Relaxed surfaces of SnTaO4 (C2/c)

Miller indices refer to the conventional cell with roughly a = 22.8 Å, b = 4.9 Å, c = 5.6 Å, beta = 100.2°. A slab's termination, or an adsorbate's site, needn't be the most stable one. Unless it was free, the lattice is the bulk crystal's, which may come from another functional.

A (100) slab (16 O, 4 Sn and 4 Ta atoms), relaxed in r2SCAN:
24
Lattice="4.8708 0 0 0 5.6107 0 0 0 26.1349" pbc="T T F"
Sn 3.55 4.448 7.883
O 4.467 0.503 8.734
O 0.171 3.402 8.836
O 2.504 2.248 9.849
O 2.396 4.962 9.76
Ta 3.673 0.893 10.353
Ta 1.166 3.628 10.366
O 0.195 1.964 11.255
O 4.683 4.778 11.264
O 2.721 0.624 12.219
O 2.12 3.446 12.266
Sn 1.218 1.798 13.067
Sn 3.653 4.604 13.067
O 0.316 0.151 13.869
O 4.586 2.972 13.916
O 2.24 1.633 14.88
O 2.623 4.429 14.871
Ta 3.634 2.704 15.782
Ta 1.27 5.579 15.769
O 4.802 1.349 16.286
O 0.04 4.245 16.375
O 2.264 0.194 17.299
O 2.839 3.093 17.401
Sn 3.756 4.759 18.251

A (100) slab (16 O, 4 Sn and 4 Ta atoms), relaxed in r2SCAN with the first 8 atoms held:
24
Lattice="4.8708 0 0 0 5.6107 0 0 0 25.0666" pbc="T T F"
Ta 3.641 2.733 10.92
Ta 1.23 5.538 10.92
O 4.692 1.271 11.373
O 0.179 4.076 11.373
O 2.057 0.306 12.578
O 2.814 3.111 12.578
Sn 1.334 2.194 13.845
Sn 3.537 4.999 13.845
O 2.801 0.647 7.428
O 2.07 3.452 7.428
Sn 1.368 1.816 8.25
Sn 3.503 4.621 8.25
O 0.371 0.108 8.944
O 4.5 2.913 8.944
O 2.183 1.672 10.125
O 2.688 4.478 10.125
O 2.878 1.319 15.053
O 1.993 4.125 15.053
O 0.01 0.037 16.662
O 4.861 2.843 16.662
Ta 3.509 1.428 16.806
Ta 1.362 4.233 16.806
O 2.413 2.8 17.615
O 2.458 5.605 17.615
